Relaxed structures from a DFT study of Cr on Ti's site in TiO2 (I41/amd)

They can include metastable forms and reference structures, such as a clean host or a free molecule. Learned potentials proposed many of the starting structures, and made any amorphous part.

A periodic cell (CrO108Ti53, charge -1, net moment 3 μB), relaxed in DD-r2SCAN (16.6% exact exchange):
162
Lattice="-3.7584 7.5168 9.5413 -7.5168 3.7584 -9.5413 -13.1544 -1.8792 4.7706" pbc="T T T"
Ti -9.4 3.746 -7.165
O -11.275 3.758 -6.748
O -7.518 3.76 -6.749
O -13.152 3.751 -5.181
O -9.395 3.75 -5.185
Ti -15.032 3.756 -4.77
Ti -11.273 3.766 -4.762
Ti -7.519 3.758 -4.776
O -18.785 1.88 -4.366
O -15.027 1.876 -4.359
O -11.271 1.873 -4.361
O -7.516 1.877 -4.361
O -3.758 1.884 -4.361
O -11.273 5.629 -4.362
O -7.517 5.633 -4.361
O -11.276 3.748 -2.801
O -18.796 3.757 -2.798
O -15.042 3.755 -2.797
O -7.514 3.755 -2.8
O -11.277 7.482 -2.783
Ti -18.792 1.868 -2.395
Ti -15.03 1.874 -2.385
Ti -11.278 1.887 -2.388
Ti -7.517 1.877 -2.386
Ti -3.759 1.879 -2.385
Ti -15.035 5.635 -2.385
Ti -7.514 5.635 -2.385
Ti -11.276 5.662 -2.384
O -16.915 1.878 -1.976
O -13.156 1.879 -1.975
O -9.396 1.878 -1.973
O -5.641 1.884 -1.972
O -16.918 5.634 -1.973
O -13.163 5.624 -1.972
O -9.389 5.624 -1.97
O -18.793 1.876 -0.415
O -15.036 1.883 -0.411
O -11.276 1.885 -0.41
O -7.519 1.881 -0.41
O -3.763 1.878 -0.409
O -18.795 5.636 -0.411
O -15.04 5.64 -0.41
O -11.276 5.641 -0.408
O -7.513 5.637 -0.408
O -11.276 9.396 -0.406
Ti -16.917 1.882 -0.003
Ti -13.156 1.873 0.009
Ti -9.401 1.883 0
Ti -5.641 1.882 0.004
Ti -1.882 1.881 0.002
Ti -20.676 5.638 0.003
Ti -16.917 5.641 0.001
Ti -13.157 5.638 0
Ti -9.397 5.641 -0.002
Ti -5.638 5.639 0.007
Ti -13.137 9.396 -0.035
Ti -9.417 9.396 -0.037
O -13.156 0.009 0.41
O -9.399 0.005 0.411
O -5.643 0.002 0.413
O -1.886 0.002 0.406
O -16.916 3.759 0.411
O -13.158 3.764 0.409
O -9.395 3.761 0.412
O -5.635 3.759 0.416
O -16.92 7.517 0.411
O -13.162 7.518 0.404
O -9.389 7.516 0.405
O -16.919 1.882 1.973
O -13.155 1.891 1.971
O -9.393 1.884 1.975
O -5.637 1.88 1.977
O -1.884 1.878 1.975
O -20.658 5.63 1.971
O -16.913 5.637 1.975
O -13.156 5.642 1.971
O -9.395 5.64 1.974
O -5.64 5.638 1.98
O -16.913 9.397 1.977
O -13.151 9.397 1.968
O -9.402 9.396 1.969
Ti -13.156 -0.026 2.387
Ti -9.394 0.001 2.386
Ti -5.633 -0.005 2.386
Ti -16.911 3.758 2.388
Ti -13.154 3.752 2.381
Ti -9.392 3.763 2.387
Ti -5.627 3.757 2.396
Ti -20.697 7.517 2.385
Ti -16.921 7.519 2.39
Ti -13.159 7.521 2.377
Ti -9.392 7.526 2.379
O -15.042 0.017 2.801
O -11.269 0.017 2.8
O -7.514 0.007 2.798
O -18.79 3.755 2.801
O -15.035 3.762 2.799
O -11.275 3.765 2.797
O -7.516 3.762 2.799
O -3.76 3.764 2.803
O -22.516 7.517 2.784
O -18.782 7.517 2.802
O -15.032 7.52 2.796
O -11.275 7.517 2.793
O -7.517 7.521 2.797
O -13.156 -0.002 4.365
O -9.393 -0.004 4.362
O -16.911 3.757 4.363
O -13.154 3.754 4.361
O -9.397 3.755 4.36
O -5.639 3.751 4.367
O -20.663 7.514 4.364
O -16.907 7.512 4.363
O -13.152 7.513 4.357
O -9.397 7.519 4.356
Ti -11.276 0 4.769
Ti -15.033 3.761 4.778
Ti -11.278 3.76 4.771
Ti -7.517 3.758 4.774
Ti -3.759 3.779 4.809
Ti -18.801 7.514 4.764
Ti -15.035 7.518 4.771
Ti -11.279 7.515 4.765
Ti -7.52 7.519 4.77
O -15.037 1.88 5.186
O -11.272 1.879 5.182
O -7.514 1.875 5.181
O -18.784 5.636 5.186
O -15.031 5.635 5.186
O -11.272 5.637 5.181
O -7.516 5.638 5.178
O -3.759 5.638 5.177
O -15.035 3.757 6.749
O -11.283 3.757 6.745
O -7.535 3.752 6.742
O -18.793 7.516 6.749
O -15.037 7.514 6.747
O -11.28 7.517 6.744
O -7.534 7.525 6.742
Ti -15.044 1.875 7.163
Ti -11.28 1.874 7.156
Ti -18.78 5.64 7.166
Ti -15.039 5.641 7.166
Ti -11.269 5.637 7.161
Ti -7.492 5.638 7.155
Cr -3.76 5.638 7.157
O -13.158 1.877 7.569
O -16.914 5.633 7.574
O -13.159 5.638 7.571
O -9.409 5.638 7.571
O -5.674 5.638 7.554
O -15.034 1.871 9.137
O -18.795 5.643 9.137
O -15.036 5.645 9.138
O -11.281 5.64 9.134
O -7.526 5.639 9.133
Ti -13.156 5.64 9.542
Ti -9.39 5.639 9.533
Ti -16.914 5.619 9.577
O -13.159 3.758 9.95
O -13.141 5.645 11.515
O -16.914 5.673 11.53

A periodic cell (CrO108Ti53, charge +1, net moment 1 μB), relaxed in r2SCAN:
162
Lattice="-3.7774 7.5549 9.5809 -7.5549 3.7774 -9.5809 -13.221 -1.8887 4.7904" pbc="T T T"
Ti -9.437 3.848 -7.215
O -11.332 3.803 -6.78
O -7.555 3.801 -6.779
O -13.22 3.77 -5.199
O -9.445 3.807 -5.213
Ti -15.111 3.776 -4.78
Ti -11.327 3.807 -4.795
Ti -7.562 3.778 -4.795
O -18.874 1.884 -4.375
O -15.11 1.884 -4.38
O -11.325 1.899 -4.379
O -7.567 1.891 -4.379
O -3.776 1.88 -4.378
O -11.34 5.67 -4.376
O -7.543 5.665 -4.377
O -18.878 3.776 -2.8
O -15.106 3.773 -2.802
O -11.329 3.775 -2.8
O -7.56 3.774 -2.802
O -11.34 7.557 -2.801
Ti -18.888 1.878 -2.388
Ti -15.114 1.879 -2.398
Ti -11.345 1.889 -2.38
Ti -7.584 1.887 -2.394
Ti -3.846 1.867 -2.4
Ti -15.102 5.661 -2.393
Ti -11.332 5.661 -2.384
Ti -7.554 5.658 -2.393
O -16.995 1.884 -1.982
O -13.22 1.883 -1.986
O -9.445 1.881 -1.983
O -5.665 1.89 -1.977
O -16.992 5.663 -1.979
O -13.22 5.672 -1.982
O -9.441 5.671 -1.983
O -3.755 1.848 -0.4
O -18.887 1.873 -0.406
O -15.107 1.882 -0.408
O -11.333 1.883 -0.409
O -7.553 1.885 -0.404
O -18.878 5.668 -0.4
O -15.103 5.662 -0.401
O -11.33 5.669 -0.405
O -7.55 5.657 -0.405
O -11.333 9.471 -0.409
Ti -16.998 1.882 -0.001
Ti -13.231 1.893 0.006
Ti -9.444 1.884 0.013
Ti -5.669 1.881 0.028
Ti -20.732 5.666 0.013
Ti -16.979 5.667 0.009
Ti -13.215 5.698 0.01
Ti -9.44 5.668 0.003
Ti -5.664 5.662 -0.004
Ti -13.223 9.523 -0.001
O -13.214 -0.006 0.41
O -9.445 -0.006 0.411
O -5.674 -0.004 0.413
O -1.888 0.103 0.376
O -17.002 3.768 0.411
O -13.21 3.779 0.412
O -9.445 3.775 0.413
O -5.651 3.769 0.412
O -16.989 7.556 0.405
O -13.219 7.587 0.396
O -9.445 7.555 0.409
O -13.22 9.504 1.948
O -16.969 1.873 1.994
O -13.254 1.879 1.991
O -9.453 1.883 1.989
O -5.68 1.886 1.989
O -1.891 1.937 1.951
O -20.77 5.664 1.988
O -16.998 5.666 1.988
O -13.218 5.69 1.982
O -9.453 5.666 1.989
O -5.686 5.661 1.982
O -17.004 9.445 1.985
O -9.446 9.443 1.989
Ti -13.151 -0.017 2.391
Ti -9.415 -0.007 2.402
Ti -5.653 -0.014 2.402
Ti -16.996 3.76 2.386
Ti -13.223 3.777 2.375
Ti -9.451 3.778 2.392
Ti -5.676 3.779 2.394
Ti -16.999 7.55 2.39
Ti -20.777 7.551 2.401
Ti -13.218 7.587 2.361
Ti -9.449 7.554 2.394
O -11.338 0.003 2.815
O -7.559 0 2.808
O -18.882 3.773 2.806
O -15.108 3.816 2.779
O -11.342 3.781 2.804
O -7.565 3.776 2.81
O -3.792 3.787 2.81
O -22.665 7.552 2.808
O -18.886 7.56 2.802
O -15.104 7.591 2.791
O -11.339 7.581 2.796
O -7.557 7.556 2.801
O -15.11 -0.023 2.885
O -13.244 -0.042 4.39
O -9.449 -0.005 4.387
O -16.984 3.729 4.381
O -13.235 3.732 4.38
O -9.456 3.769 4.385
O -5.678 3.777 4.39
O -20.772 7.546 4.383
O -9.45 7.549 4.379
O -16.991 7.558 4.374
O -13.223 7.571 4.368
Cr -15.113 0.1 4.671
Ti -11.337 -0.007 4.82
Ti -11.348 3.777 4.789
Ti -7.582 3.776 4.795
Ti -3.825 3.789 4.8
Ti -15.11 3.904 4.763
Ti -7.563 7.547 4.78
Ti -22.662 7.556 4.792
Ti -18.881 7.554 4.785
Ti -15.102 7.623 4.77
Ti -11.345 7.559 4.784
O -15.108 1.727 5.024
O -11.347 1.882 5.203
O -7.556 1.886 5.205
O -18.865 5.658 5.191
O -15.105 5.678 5.162
O -11.357 5.664 5.191
O -7.562 5.664 5.198
O -3.769 5.664 5.198
O -15.11 3.711 6.685
O -11.319 3.776 6.772
O -7.559 3.777 6.781
O -18.882 7.547 6.773
O -15.11 7.537 6.766
O -11.335 7.554 6.773
O -7.549 7.553 6.774
Ti -11.319 1.894 7.185
Ti -18.889 5.66 7.176
Ti -15.106 5.663 7.195
Ti -11.327 5.666 7.179
Ti -7.549 5.659 7.188
Ti -3.777 5.661 7.195
Ti -15.107 1.855 7.283
O -13.208 1.896 7.6
O -16.994 5.634 7.581
O -13.227 5.636 7.583
O -9.445 5.668 7.593
O -5.666 5.68 7.588
O -15.111 5.657 9.148
O -15.11 1.87 9.162
O -18.885 5.662 9.164
O -11.338 5.665 9.166
O -7.554 5.693 9.171
Ti -17.013 5.664 9.573
Ti -13.216 5.662 9.581
Ti -9.444 5.669 9.577
O -13.226 3.774 9.991
O -17.007 5.666 11.561
O -13.23 5.665 11.566

A periodic cell (CrO108Ti53, net moment 2 μB), relaxed in r2SCAN:
162
Lattice="-3.7774 7.5549 9.5809 -7.5549 3.7774 -9.5809 -13.221 -1.8887 4.7904" pbc="T T T"
Ti -9.444 3.776 -7.189
O -11.331 3.766 -6.778
O -7.556 3.786 -6.776
O -13.219 3.766 -5.2
O -9.445 3.766 -5.2
Ti -11.332 3.74 -4.786
Ti -15.107 3.775 -4.79
Ti -7.557 3.777 -4.792
O -18.888 1.893 -4.384
O -15.121 1.882 -4.387
O -11.336 1.876 -4.384
O -7.556 1.886 -4.381
O -3.77 1.89 -4.379
O -11.331 5.652 -4.387
O -7.56 5.665 -4.381
O -18.886 3.779 -2.801
O -15.117 3.772 -2.808
O -11.332 3.766 -2.81
O -7.55 3.775 -2.805
O -11.333 7.523 -2.792
Ti -18.887 1.886 -2.401
Ti -15.11 1.879 -2.397
Ti -11.333 1.889 -2.385
Ti -7.552 1.886 -2.394
Ti -3.775 1.891 -2.393
Ti -15.108 5.66 -2.397
Ti -11.332 5.676 -2.367
Ti -7.556 5.663 -2.396
O -17.002 1.882 -1.986
O -13.225 1.892 -1.985
O -9.442 1.886 -1.982
O -5.665 1.888 -1.982
O -13.227 5.649 -1.981
O -9.439 5.647 -1.978
O -17 5.67 -1.987
O -18.889 1.884 -0.41
O -15.112 1.892 -0.41
O -11.334 1.892 -0.408
O -7.554 1.888 -0.405
O -3.779 1.892 -0.403
O -18.889 5.668 -0.405
O -15.113 5.665 -0.407
O -11.333 5.664 -0.405
O -7.553 5.663 -0.405
O -11.333 9.443 -0.428
Ti -17.004 1.892 0
Ti -13.228 1.926 0.005
Ti -9.443 1.892 0.002
Ti -5.668 1.891 0.004
Ti -1.899 1.893 0.008
Ti -20.779 5.669 0.004
Ti -17.002 5.672 -0.001
Ti -13.232 5.683 0.004
Ti -9.437 5.669 0.005
Ti -5.668 5.67 0.001
Ti -9.491 9.445 -0.017
Ti -13.176 9.45 -0.015
O -13.221 0.014 0.407
O -9.444 0.001 0.41
O -5.651 -0.001 0.406
O -1.883 0.006 0.407
O -16.998 3.78 0.408
O -13.221 3.784 0.409
O -9.442 3.777 0.415
O -5.663 3.78 0.415
O -16.985 7.56 0.401
O -13.22 7.556 0.405
O -9.445 7.552 0.408
O -17.008 1.894 1.986
O -13.223 1.9 1.984
O -9.439 1.891 1.988
O -5.664 1.889 1.99
O -1.9 1.892 1.993
O -20.793 5.666 1.987
O -17.006 5.672 1.983
O -13.226 5.67 1.986
O -9.435 5.668 1.991
O -5.665 5.67 1.988
O -16.998 9.443 1.977
O -13.206 9.444 1.972
O -9.463 9.444 1.973
Ti -13.22 -0.014 2.426
Ti -9.442 -0.001 2.397
Ti -5.663 -0.004 2.393
Ti -17 3.78 2.393
Ti -13.218 3.772 2.406
Ti -9.437 3.776 2.4
Ti -5.658 3.781 2.399
Ti -20.809 7.556 2.393
Ti -17.009 7.56 2.393
Ti -13.223 7.555 2.396
Ti -9.44 7.557 2.394
O -15.115 0.024 2.814
O -11.327 0.021 2.813
O -7.553 -0.003 2.803
O -18.889 3.785 2.806
O -15.113 3.783 2.807
O -11.329 3.784 2.809
O -7.548 3.777 2.812
O -3.778 3.782 2.817
O -22.727 7.557 2.769
O -18.905 7.56 2.792
O -15.115 7.56 2.804
O -11.332 7.552 2.807
O -7.552 7.568 2.81
O -13.221 0.006 4.388
O -9.44 0.002 4.385
O -17 3.779 4.382
O -13.221 3.777 4.384
O -9.44 3.774 4.388
O -5.657 3.795 4.394
O -17.013 7.55 4.373
O -20.807 7.552 4.351
O -13.226 7.551 4.38
O -9.443 7.557 4.383
Ti -11.324 0.003 4.795
Ti -3.779 3.701 4.816
Ti -15.115 3.777 4.791
Ti -11.33 3.781 4.794
Ti -7.552 3.78 4.796
Ti -15.12 7.54 4.786
Ti -18.91 7.554 4.772
Ti -11.335 7.555 4.788
Ti -7.558 7.558 4.793
O -15.112 1.894 5.208
O -11.331 1.892 5.206
O -7.544 1.887 5.199
O -18.898 5.669 5.199
O -15.114 5.664 5.203
O -11.329 5.667 5.202
O -7.552 5.668 5.198
O -3.777 5.668 5.311
O -15.112 3.781 6.781
O -11.337 3.781 6.782
O -7.543 3.775 6.779
O -18.891 7.553 6.771
O -15.116 7.551 6.777
O -11.331 7.555 6.778
O -7.543 7.558 6.779
Cr -3.777 5.667 7.094
Ti -15.115 1.895 7.193
Ti -11.334 1.889 7.189
Ti -18.881 5.667 7.189
Ti -15.111 5.667 7.197
Ti -11.321 5.668 7.191
Ti -7.519 5.666 7.184
O -13.227 1.886 7.601
O -16.999 5.672 7.606
O -13.22 5.674 7.602
O -9.427 5.668 7.585
O -5.604 5.668 7.559
O -7.523 5.669 9.142
O -15.118 1.909 9.185
O -18.88 5.649 9.181
O -15.115 5.649 9.183
O -11.318 5.668 9.171
Ti -17.001 5.745 9.604
Ti -13.215 5.669 9.58
Ti -9.422 5.668 9.564
O -13.216 3.78 9.986
O -17 5.698 11.581
O -13.236 5.669 11.568

A periodic cell (CrO108Ti53, charge -1, net moment 3 μB), relaxed in r2SCAN:
162
Lattice="-3.7774 7.5549 9.5809 -7.5549 3.7774 -9.5809 -13.221 -1.8887 4.7904" pbc="T T T"
Ti -9.447 3.765 -7.195
O -11.332 3.777 -6.778
O -7.556 3.781 -6.78
O -13.218 3.77 -5.198
O -9.443 3.77 -5.202
Ti -15.108 3.775 -4.79
Ti -11.33 3.786 -4.78
Ti -7.558 3.777 -4.796
O -18.88 1.889 -4.387
O -15.103 1.885 -4.381
O -11.328 1.883 -4.382
O -7.554 1.886 -4.383
O -3.777 1.893 -4.382
O -11.33 5.661 -4.381
O -7.554 5.661 -4.383
O -18.891 3.776 -2.806
O -15.118 3.774 -2.805
O -11.334 3.768 -2.808
O -7.553 3.774 -2.808
O -11.334 7.527 -2.787
Ti -18.887 1.877 -2.405
Ti -15.105 1.882 -2.395
Ti -11.335 1.897 -2.398
Ti -7.555 1.886 -2.396
Ti -3.778 1.888 -2.395
Ti -15.111 5.663 -2.395
Ti -11.333 5.694 -2.391
Ti -7.552 5.663 -2.395
O -17 1.886 -1.988
O -13.223 1.888 -1.986
O -9.444 1.888 -1.984
O -5.67 1.894 -1.983
O -17.004 5.663 -1.985
O -13.23 5.653 -1.984
O -9.436 5.654 -1.982
O -18.889 1.884 -0.414
O -15.112 1.891 -0.409
O -11.334 1.893 -0.407
O -7.557 1.89 -0.408
O -3.782 1.888 -0.407
O -18.89 5.664 -0.409
O -15.116 5.667 -0.408
O -11.333 5.67 -0.405
O -7.551 5.665 -0.406
O -11.333 9.443 -0.412
Ti -17.003 1.892 -0.003
Ti -13.224 1.882 0.011
Ti -9.449 1.893 0
Ti -5.67 1.892 0.004
Ti -1.892 1.892 0.003
Ti -20.781 5.667 0.003
Ti -17.003 5.671 0.001
Ti -13.225 5.667 0.001
Ti -9.445 5.67 -0.001
Ti -5.667 5.669 0.006
Ti -13.204 9.444 -0.034
Ti -9.465 9.444 -0.037
O -13.223 0.005 0.411
O -9.445 0.005 0.41
O -5.669 0.002 0.411
O -1.895 0.002 0.404
O -17.001 3.778 0.409
O -13.224 3.781 0.407
O -9.442 3.779 0.41
O -5.663 3.778 0.415
O -17.003 7.556 0.408
O -13.229 7.556 0.402
O -9.436 7.554 0.404
O -17.005 1.892 1.984
O -13.222 1.899 1.984
O -9.441 1.893 1.987
O -5.664 1.89 1.989
O -1.895 1.888 1.987
O -20.764 5.658 1.983
O -16.999 5.666 1.986
O -13.224 5.669 1.983
O -9.442 5.669 1.986
O -5.671 5.667 1.991
O -16.998 9.445 1.987
O -13.215 9.444 1.978
O -9.454 9.444 1.978
Ti -13.222 -0.03 2.4
Ti -9.441 0 2.396
Ti -5.661 -0.005 2.396
Ti -16.996 3.777 2.397
Ti -13.22 3.768 2.391
Ti -9.439 3.781 2.397
Ti -5.656 3.776 2.406
Ti -20.804 7.555 2.393
Ti -17.008 7.557 2.399
Ti -13.226 7.558 2.387
Ti -9.44 7.563 2.389
O -15.118 0.016 2.809
O -11.326 0.016 2.809
O -7.552 0.008 2.806
O -18.885 3.775 2.809
O -15.111 3.781 2.807
O -11.332 3.785 2.805
O -7.554 3.781 2.807
O -3.779 3.787 2.813
O -22.637 7.555 2.788
O -18.879 7.556 2.809
O -15.108 7.559 2.804
O -11.333 7.555 2.801
O -7.555 7.561 2.805
O -13.222 -0.003 4.387
O -9.44 -0.004 4.384
O -16.997 3.776 4.384
O -13.221 3.773 4.383
O -9.444 3.773 4.382
O -5.668 3.769 4.389
O -16.994 7.55 4.384
O -20.772 7.552 4.382
O -13.219 7.551 4.379
O -9.445 7.557 4.378
Ti -11.333 0 4.789
Ti -15.109 3.781 4.798
Ti -11.335 3.78 4.791
Ti -7.556 3.777 4.794
Ti -3.779 3.798 4.829
Ti -18.897 7.552 4.781
Ti -15.112 7.557 4.791
Ti -11.337 7.554 4.784
Ti -7.559 7.558 4.789
O -15.113 1.889 5.204
O -11.329 1.889 5.2
O -7.551 1.884 5.199
O -18.88 5.665 5.203
O -15.106 5.664 5.203
O -11.328 5.665 5.199
O -7.553 5.667 5.195
O -3.778 5.666 5.204
O -15.11 3.777 6.781
O -11.34 3.776 6.777
O -7.572 3.77 6.773
O -18.888 7.553 6.78
O -15.115 7.553 6.778
O -11.337 7.555 6.775
O -7.571 7.563 6.773
Ti -15.119 1.885 7.193
Ti -11.336 1.883 7.185
Ti -18.875 5.669 7.196
Ti -15.113 5.67 7.196
Ti -11.324 5.665 7.191
Ti -7.526 5.666 7.182
Cr -3.779 5.667 7.186
O -13.224 1.887 7.597
O -17 5.659 7.604
O -13.225 5.668 7.599
O -9.455 5.666 7.598
O -5.695 5.667 7.577
O -15.11 1.881 9.179
O -18.89 5.671 9.178
O -15.111 5.673 9.18
O -11.337 5.668 9.175
O -7.56 5.668 9.171
Ti -17 5.648 9.617
Ti -13.222 5.669 9.581
Ti -9.437 5.668 9.571
O -13.225 3.777 9.987
O -17 5.695 11.586
O -13.209 5.674 11.566
